Relaxed structures: Li2MoOF5

One point defect at a time was put into Li2MoOF5: Mo-on-Li antisite; F vacancy (site 2 of 3). The perfect cell has 27 atoms. Its lattice was held, and the atoms relaxed.

Li2MoOF5 (Cm), spin-polarized, relaxed in PBEsol:
{"group": "Cm", "cell": {"a": 4.922, "b": 8.623, "c": 4.514, "beta": 90.21}, "sites": [["F", "2a", 0.324, 0.5, 0.2318], ["F", "4b", 0.1841, 0.3391, 0.7208], ["F", "4b", 0.3561, 0.1591, 0.2188], ["Li", "4b", 0.0005, 0.1645, 0.9955], ["Mo", "2a", 0.4888, 0, 0.4982], ["O", "2a", 0.2111, 0, 0.7182]]}

A neutral Mo-on-Li antisite in Li2MoOF5 (Cm), 27-atom cell, spin-polarized, relaxed in r2SCAN:
27
Lattice="4.9179 0 -4.5054 -2.4228 -4.2913 -4.5238 -2.4228 4.2913 -4.5238" pbc="T T T"
F -0.743 0.038 -12.515
O 1.042 0.028 -10.283
Li 0.252 -1.309 -9.073
Li 0.121 1.426 -9.081
Li 2.37 2.995 -9.067
F -3.126 1.38 -8.084
F -0.693 -2.783 -7.97
F -3.261 -1.453 -8.019
F 1.759 -1.42 -8.03
F -0.839 -0.018 -8.028
F 1.781 1.389 -8.044
F -0.631 2.916 -8.025
Mo 0.025 -4.277 -6.775
Mo -2.519 0.001 -6.823
Mo 2.444 -0.011 -6.773
F -1.552 -1.378 -5.794
F -1.574 1.487 -5.798
F 0.981 -2.899 -5.749
F 3.363 -1.419 -5.713
O 0.917 -0.038 -5.704
F 3.326 1.428 -5.663
F 1.008 2.854 -5.727
Li 0.106 -1.594 -4.685
Mo 0.111 1.353 -4.661
Li -2.424 -2.863 -4.585
F -0.753 -0.1 -3.524
O 1.041 -0.023 -1.233

A neutral Mo-on-Li antisite in Li2MoOF5 (Cm), 27-atom cell, spin-polarized, relaxed in PBEsol:
27
Lattice="4.9481 0 -4.5035 -2.4348 -4.3117 -4.5188 -2.4348 4.3117 -4.5188" pbc="T T T"
F -0.791 0.027 -12.463
O 1.081 0.023 -10.283
Li 0.092 1.458 -9.082
Li 0.251 -1.314 -9.045
Li 2.366 2.981 -9.008
F -3.153 1.386 -8.079
F -0.684 -2.824 -7.988
F -3.221 -1.457 -8.04
F 1.771 -1.396 -8.012
F -0.871 -0.028 -7.992
F 1.783 1.391 -8.038
F -0.65 2.911 -8.033
Mo -2.523 -0.009 -6.813
Mo 2.479 0.006 -6.766
F -1.559 -1.42 -5.788
F -1.56 1.475 -5.807
F 0.987 -2.92 -5.748
F 3.4 -1.398 -5.705
O 0.939 -0.026 -5.713
F 3.369 1.429 -5.656
F 1.011 2.879 -5.735
Li 0.102 -1.607 -4.7
Mo 0.13 1.352 -4.689
Li -2.425 -2.83 -4.537
F -0.758 -0.067 -3.533
Mo 2.43 0.004 -2.252
O 1.067 -0.027 -1.236

A neutral F vacancy (site 2 of 3) in Li2MoOF5 (Cm), 27-atom cell, spin-polarized, relaxed in r2SCAN:
26
Lattice="4.9179 0 -4.5054 -2.4228 -4.2913 -4.5238 -2.4228 4.2913 -4.5238" pbc="T T T"
F -0.767 -0.036 -12.495
O 1.135 -0.147 -10.16
Li 2.433 -2.973 -8.956
Li 0.042 -1.383 -9.016
Li 0.081 1.327 -9.041
F -3.099 1.489 -8.272
F -3.181 -1.318 -8.092
F -0.659 -2.913 -8.044
F 1.806 -1.441 -8.006
F -0.837 0.016 -7.995
F 1.778 1.362 -8.008
F -0.604 2.901 -8.039
Mo 2.428 -0.03 -6.773
Mo -2.591 0.138 -6.848
F 0.966 -2.891 -5.801
F 3.403 -1.422 -5.791
O 1.053 -0.032 -5.794
F 3.423 1.336 -5.78
F -1.572 1.495 -5.798
F 0.917 2.897 -5.746
Li -0.02 1.485 -4.564
Li -2.426 2.825 -4.545
Li 0.201 -1.347 -4.44
F -0.863 -0.016 -3.564
Mo 2.411 0.002 -2.241
O 1.013 0.057 -1.306

A neutral F vacancy (site 2 of 3) in Li2MoOF5 (Cm), 27-atom cell, spin-polarized, relaxed in PBEsol:
26
Lattice="4.9481 0 -4.5035 -2.4348 -4.3117 -4.5188 -2.4348 4.3117 -4.5188" pbc="T T T"
F -0.775 -0.034 -12.482
O 1.175 -0.179 -10.151
Li 2.458 -2.991 -8.958
Li 0.048 -1.396 -9.002
Li 0.078 1.33 -9.019
F -3.096 1.498 -8.265
F -3.2 -1.304 -8.088
F -0.654 -2.931 -8.032
F 1.827 -1.447 -7.995
F -0.854 0.008 -7.972
F 1.788 1.354 -8.005
F -0.601 2.923 -8.027
Mo -2.603 0.145 -6.851
Mo 2.448 -0.034 -6.772
F 0.981 -2.921 -5.796
F 3.419 -1.422 -5.791
O 1.07 -0.03 -5.784
F 3.439 1.331 -5.784
F -1.6 1.5 -5.802
F 0.919 2.921 -5.743
Li -0.024 1.494 -4.565
Li -2.446 2.846 -4.541
Li 0.203 -1.331 -4.431
F -0.881 -0.009 -3.56
Mo 2.434 0.006 -2.244
O 1.031 0.064 -1.302
